Relaxed structures from a DFT study of the step SiH2Cl2(g) → SiHCl2* + H* (at the two atoms of one dimer (bare Si and bare Si)) on clean Si0.5Ge0.5(001)-2×1

They can include metastable forms, forms that only their symmetry keeps from distorting, and reference structures, such as a clean host or a free molecule. Many lattices were held, and may come from another functional. Learned potentials proposed many of the starting structures, and made any amorphous part.

A slab (2 Cl, 55 Ge, 34 H and 58 Si atoms), relaxed in r2SCAN+rVV10 with the first 64 atoms held:
149
Lattice="15.6879 0 0 0 15.6879 0 0 0 22" pbc="T T F"
H 1.961 0.828 4.782
H 5.883 0.79 4.75
H 9.805 0.828 4.782
H 13.727 0.79 4.75
H 1.961 3.094 4.782
H 5.883 3.132 4.75
H 9.805 3.094 4.782
H 13.727 3.132 4.75
H 1.961 4.75 4.782
H 5.883 4.75 4.782
H 9.805 4.712 4.75
H 13.727 4.712 4.75
H 1.961 7.016 4.782
H 5.883 7.016 4.782
H 9.805 7.054 4.75
H 13.727 7.054 4.75
H 1.961 8.634 4.75
H 5.883 8.634 4.75
H 9.805 8.634 4.75
H 13.727 8.672 4.782
H 13.727 10.938 4.782
H 1.961 10.976 4.75
H 5.883 10.976 4.75
H 9.805 10.976 4.75
H 1.961 12.594 4.782
H 5.883 12.594 4.782
H 9.805 12.556 4.75
H 13.727 12.594 4.782
H 1.961 14.86 4.782
H 5.883 14.86 4.782
H 9.805 14.898 4.75
H 13.727 14.86 4.782
Si 1.961 1.961 5.75
Ge 5.883 1.961 5.75
Si 9.805 1.961 5.75
Ge 13.727 1.961 5.75
Si 1.961 5.883 5.75
Si 5.883 5.883 5.75
Ge 9.805 5.883 5.75
Ge 13.727 5.883 5.75
Ge 1.961 9.805 5.75
Ge 5.883 9.805 5.75
Ge 9.805 9.805 5.75
Si 13.727 9.805 5.75
Si 1.961 13.727 5.75
Si 5.883 13.727 5.75
Ge 9.805 13.727 5.75
Si 13.727 13.727 5.75
Si 0 1.961 7.137
Ge 3.922 1.961 7.137
Si 7.844 1.961 7.137
Ge 11.766 1.961 7.137
Ge 0 5.883 7.137
Si 3.922 5.883 7.137
Ge 7.844 5.883 7.137
Ge 11.766 5.883 7.137
Ge 0 9.805 7.137
Si 3.922 9.805 7.137
Si 7.844 9.805 7.137
Si 11.766 9.805 7.137
Ge 0 13.727 7.137
Ge 3.922 13.727 7.137
Si 7.844 13.727 7.137
Si 11.766 13.727 7.137
Si 7.824 0 8.482
Si 15.627 0.034 8.51
Si 3.973 3.947 8.479
Ge 7.832 3.893 8.532
Si 11.845 3.922 8.527
Ge 15.642 3.891 8.543
Ge 3.9 7.846 8.517
Si 15.657 7.844 8.522
Ge 7.815 7.872 8.538
Ge 11.78 7.877 8.54
Ge 3.957 11.739 8.528
Si 7.863 11.763 8.467
Si 11.795 11.767 8.468
Si 15.683 11.767 8.517
Ge 3.908 -0.001 8.574
Ge 11.779 15.655 8.565
Si 1.876 0.03 9.821
Ge 2.022 3.884 9.815
Ge 9.867 3.877 9.838
Si 1.898 7.877 9.819
Si 9.79 7.89 9.839
Si 1.95 11.739 9.793
Si 9.828 11.764 9.755
Si 9.741 15.656 9.832
Si 13.742 0.007 9.99
Ge 5.865 3.917 9.999
Si 13.715 3.904 10
Ge 5.85 7.858 10.021
Ge 13.751 7.87 10.012
Ge 5.955 11.766 9.973
Ge 13.742 11.78 9.96
Ge 5.908 15.681 10.003
Si 1.944 9.823 11.127
Si 9.846 9.847 11.104
Ge 1.945 13.718 11.142
Si 9.79 13.683 11.115
Si 1.964 1.929 11.181
Si 9.794 1.898 11.176
Ge 1.954 5.9 11.182
Ge 9.864 5.909 11.164
Si 13.716 1.96 11.361
Si 13.755 9.837 11.423
Si 13.771 13.758 11.379
Ge 5.839 1.956 11.49
Ge 5.86 5.885 11.479
Ge 13.749 5.859 11.465
Ge 5.864 9.826 11.481
Ge 5.915 13.71 11.487
Si 0.108 9.752 12.644
Si 8.01 9.832 12.629
Ge 11.698 13.596 12.635
Ge 0.051 1.91 12.694
Si 3.756 2.036 12.73
Ge 11.695 2.098 12.709
Si 3.74 9.907 12.689
Ge 11.675 9.88 12.674
Si 3.813 13.57 12.722
Si 0.055 13.829 12.714
Si 8.015 13.804 12.722
Ge 7.959 1.806 12.771
Ge 11.672 5.839 12.805
Si 0.104 6.016 12.762
Ge 7.963 5.95 12.755
Ge 3.816 5.766 12.862
Si 0.949 11.8 13.413
Si 0.958 3.971 13.486
Si 2.875 7.868 13.451
Si 8.938 11.804 13.473
Ge 2.928 15.633 13.52
Ge 10.784 15.674 13.5
Ge 8.944 3.887 13.625
Si 11.097 7.899 13.908
Si 8.701 7.95 13.873
Si 0.639 7.919 14.095
Si 8.488 15.601 14.219
Si 11.247 3.928 14.259
Ge 3.244 11.741 14.278
Ge 11.232 11.761 14.309
Ge 0.523 15.674 14.312
Ge 3.24 3.83 14.371
H 11.551 7.971 15.328
H 6.309 8.062 16.044
Si 7.789 8.081 15.999
Cl 8.392 9.848 16.864
Cl 8.456 6.498 17.121

A slab (2 Cl, 55 Ge, 34 H and 58 Si atoms), relaxed in rev-vdW-DF2 with the first 64 atoms held:
149
Lattice="15.6879 0 0 0 15.6879 0 0 0 22" pbc="T T F"
H 1.961 0.828 4.782
H 5.883 0.79 4.75
H 9.805 0.828 4.782
H 13.727 0.79 4.75
H 1.961 3.094 4.782
H 5.883 3.132 4.75
H 9.805 3.094 4.782
H 13.727 3.132 4.75
H 1.961 4.75 4.782
H 5.883 4.75 4.782
H 9.805 4.712 4.75
H 13.727 4.712 4.75
H 1.961 7.016 4.782
H 5.883 7.016 4.782
H 9.805 7.054 4.75
H 13.727 7.054 4.75
H 1.961 8.634 4.75
H 5.883 8.634 4.75
H 9.805 8.634 4.75
H 13.727 8.672 4.782
H 13.727 10.938 4.782
H 1.961 10.976 4.75
H 5.883 10.976 4.75
H 9.805 10.976 4.75
H 1.961 12.594 4.782
H 5.883 12.594 4.782
H 9.805 12.556 4.75
H 13.727 12.594 4.782
H 1.961 14.86 4.782
H 5.883 14.86 4.782
H 9.805 14.898 4.75
H 13.727 14.86 4.782
Si 1.961 1.961 5.75
Ge 5.883 1.961 5.75
Si 9.805 1.961 5.75
Ge 13.727 1.961 5.75
Si 1.961 5.883 5.75
Si 5.883 5.883 5.75
Ge 9.805 5.883 5.75
Ge 13.727 5.883 5.75
Ge 1.961 9.805 5.75
Ge 5.883 9.805 5.75
Ge 9.805 9.805 5.75
Si 13.727 9.805 5.75
Si 1.961 13.727 5.75
Si 5.883 13.727 5.75
Ge 9.805 13.727 5.75
Si 13.727 13.727 5.75
Si 0 1.961 7.137
Ge 3.922 1.961 7.137
Si 7.844 1.961 7.137
Ge 11.766 1.961 7.137
Ge 0 5.883 7.137
Si 3.922 5.883 7.137
Ge 7.844 5.883 7.137
Ge 11.766 5.883 7.137
Ge 0 9.805 7.137
Si 3.922 9.805 7.137
Si 7.844 9.805 7.137
Si 11.766 9.805 7.137
Ge 0 13.727 7.137
Ge 3.922 13.727 7.137
Si 7.844 13.727 7.137
Si 11.766 13.727 7.137
Si 7.837 0 8.5
Si 15.631 0.041 8.535
Si 3.972 3.955 8.498
Ge 3.889 7.845 8.541
Si 7.869 11.762 8.475
Si 11.786 11.768 8.482
Si 15.684 11.768 8.539
Ge 7.836 3.887 8.565
Si 11.849 3.922 8.556
Ge 15.643 3.888 8.575
Si 15.662 7.843 8.551
Ge 7.822 7.877 8.576
Ge 11.774 7.882 8.573
Ge 3.951 11.733 8.561
Ge 11.778 15.649 8.598
Ge 3.905 15.686 8.613
Si 1.936 11.736 9.844
Si 9.82 11.763 9.789
Si 1.869 0.037 9.88
Ge 2.031 3.887 9.878
Ge 9.878 3.863 9.904
Si 1.893 7.884 9.877
Si 9.793 7.891 9.912
Si 9.74 15.651 9.892
Si 13.753 0.012 10.027
Ge 5.856 3.914 10.048
Si 13.711 3.904 10.041
Ge 5.971 11.762 10.012
Ge 13.737 11.784 9.991
Ge 5.924 15.677 10.05
Ge 5.842 7.862 10.074
Ge 13.757 7.876 10.059
Si 1.938 9.83 11.193
Si 9.845 9.86 11.171
Ge 1.944 13.717 11.225
Si 9.785 13.671 11.174
Si 1.965 1.926 11.264
Si 9.793 1.88 11.268
Ge 1.962 5.912 11.285
Ge 9.873 5.903 11.266
Si 13.716 1.962 11.402
Si 13.782 13.768 11.421
Ge 13.755 5.857 11.535
Si 13.76 9.848 11.481
Ge 5.831 1.953 11.571
Ge 5.85 5.884 11.561
Ge 5.858 9.831 11.565
Ge 5.926 13.703 11.566
Si 0.101 9.752 12.718
Si 8.02 9.845 12.716
Ge 11.709 13.582 12.699
Ge 0.036 1.915 12.78
Si 3.745 2.032 12.832
Ge 11.718 2.124 12.81
Si 3.721 9.907 12.777
Ge 11.684 9.911 12.762
Si 3.82 13.535 12.824
Si 0.032 13.842 12.806
Si 8.03 13.805 12.815
Ge 7.957 1.784 12.888
Ge 11.692 5.832 12.935
Ge 7.955 5.947 12.882
Si 0.093 6.045 12.874
Ge 3.831 5.742 13.021
Si 2.847 7.862 13.549
Si 0.933 11.806 13.505
Si 0.952 3.993 13.594
Si 8.962 11.807 13.593
Ge 2.91 15.609 13.634
Ge 10.778 15.677 13.603
Ge 8.983 3.877 13.777
Si 11.118 7.92 14.021
Si 8.717 7.973 13.977
Si 0.594 7.948 14.247
Ge 3.245 11.72 14.444
Si 8.459 15.573 14.384
Si 11.325 3.925 14.452
Ge 11.283 11.777 14.48
Ge 0.467 15.676 14.466
Ge 3.239 3.791 14.561
H 11.57 8.017 15.454
H 6.259 8.086 16.118
Si 7.752 8.132 16.089
Cl 8.306 9.945 16.944
Cl 8.431 6.574 17.274

A slab (2 Cl, 55 Ge, 34 H and 58 Si atoms), relaxed in PBEsol with the first 64 atoms held:
149
Lattice="15.6879 0 0 0 15.6879 0 0 0 22" pbc="T T F"
H 1.961 0.828 4.782
H 5.883 0.79 4.75
H 9.805 0.828 4.782
H 13.727 0.79 4.75
H 1.961 3.094 4.782
H 5.883 3.132 4.75
H 9.805 3.094 4.782
H 13.727 3.132 4.75
H 1.961 4.75 4.782
H 5.883 4.75 4.782
H 9.805 4.712 4.75
H 13.727 4.712 4.75
H 1.961 7.016 4.782
H 5.883 7.016 4.782
H 9.805 7.054 4.75
H 13.727 7.054 4.75
H 1.961 8.634 4.75
H 5.883 8.634 4.75
H 9.805 8.634 4.75
H 13.727 8.672 4.782
H 13.727 10.938 4.782
H 1.961 10.976 4.75
H 5.883 10.976 4.75
H 9.805 10.976 4.75
H 1.961 12.594 4.782
H 5.883 12.594 4.782
H 9.805 12.556 4.75
H 13.727 12.594 4.782
H 1.961 14.86 4.782
H 5.883 14.86 4.782
H 9.805 14.898 4.75
H 13.727 14.86 4.782
Si 1.961 1.961 5.75
Ge 5.883 1.961 5.75
Si 9.805 1.961 5.75
Ge 13.727 1.961 5.75
Si 1.961 5.883 5.75
Si 5.883 5.883 5.75
Ge 9.805 5.883 5.75
Ge 13.727 5.883 5.75
Ge 1.961 9.805 5.75
Ge 5.883 9.805 5.75
Ge 9.805 9.805 5.75
Si 13.727 9.805 5.75
Si 1.961 13.727 5.75
Si 5.883 13.727 5.75
Ge 9.805 13.727 5.75
Si 13.727 13.727 5.75
Si 0 1.961 7.137
Ge 3.922 1.961 7.137
Si 7.844 1.961 7.137
Ge 11.766 1.961 7.137
Ge 0 5.883 7.137
Si 3.922 5.883 7.137
Ge 7.844 5.883 7.137
Ge 11.766 5.883 7.137
Ge 0 9.805 7.137
Si 3.922 9.805 7.137
Si 7.844 9.805 7.137
Si 11.766 9.805 7.137
Ge 0 13.727 7.137
Ge 3.922 13.727 7.137
Si 7.844 13.727 7.137
Si 11.766 13.727 7.137
Si 7.825 0 8.484
Si 15.623 0.036 8.513
Ge 7.833 3.891 8.542
Si 11.847 3.923 8.533
Si 3.976 3.95 8.481
Ge 3.897 7.845 8.522
Si 15.656 7.844 8.527
Ge 11.777 7.879 8.549
Ge 3.96 11.736 8.537
Si 7.866 11.762 8.464
Si 11.793 11.768 8.469
Si 15.682 11.767 8.519
Ge 15.64 3.89 8.552
Ge 7.815 7.874 8.551
Ge 3.903 15.686 8.587
Ge 11.775 15.652 8.575
Si 1.867 0.033 9.834
Ge 2.026 3.881 9.829
Si 1.896 7.879 9.83
Si 1.945 11.734 9.8
Si 9.825 11.763 9.759
Si 9.737 15.65 9.848
Ge 9.872 3.87 9.858
Si 9.791 7.891 9.861
Si 13.744 0.009 9.995
Ge 5.861 3.916 10.014
Si 13.713 3.905 10.008
Ge 5.845 7.859 10.038
Ge 13.752 7.872 10.022
Ge 5.966 11.764 9.982
Ge 13.741 11.783 9.963
Ge 5.911 15.678 10.014
Si 1.942 9.824 11.14
Si 9.843 9.853 11.122
Si 9.787 13.676 11.13
Si 1.961 1.926 11.205
Si 9.793 1.887 11.203
Ge 1.958 5.905 11.208
Ge 9.866 5.908 11.198
Ge 1.94 13.715 11.158
Si 13.717 1.96 11.361
Si 13.756 9.843 11.43
Si 13.779 13.763 11.38
Ge 5.832 1.953 11.51
Ge 5.854 5.884 11.503
Ge 13.754 5.859 11.479
Ge 5.861 9.829 11.503
Ge 5.916 13.707 11.507
Si 0.105 9.749 12.649
Ge 11.706 13.581 12.64
Ge 0.042 1.914 12.713
Ge 11.708 2.119 12.728
Si 8.012 9.84 12.65
Si 3.732 9.92 12.705
Ge 11.678 9.904 12.69
Si 3.809 13.541 12.741
Si 8.018 13.821 12.742
Si 0.047 13.852 12.735
Ge 7.955 1.786 12.798
Si 3.749 2.041 12.755
Ge 11.682 5.831 12.839
Si 0.102 6.048 12.787
Ge 7.958 5.957 12.798
Ge 3.818 5.746 12.91
Si 2.849 7.865 13.426
Si 0.96 11.811 13.387
Si 0.975 3.991 13.47
Si 8.968 11.817 13.461
Ge 2.908 15.619 13.517
Ge 10.773 15.677 13.485
Ge 8.971 3.878 13.626
Si 11.112 7.91 13.92
Si 8.722 7.967 13.9
Si 0.625 7.942 14.145
Si 11.271 3.926 14.315
Ge 3.232 11.733 14.329
Si 8.487 15.594 14.272
Ge 3.231 3.812 14.43
Ge 11.246 11.77 14.358
Ge 0.512 15.684 14.352
H 11.561 7.996 15.356
Si 7.83 8.126 16.043
H 6.336 8.1 16.115
Cl 8.43 9.914 16.882
Cl 8.512 6.568 17.203
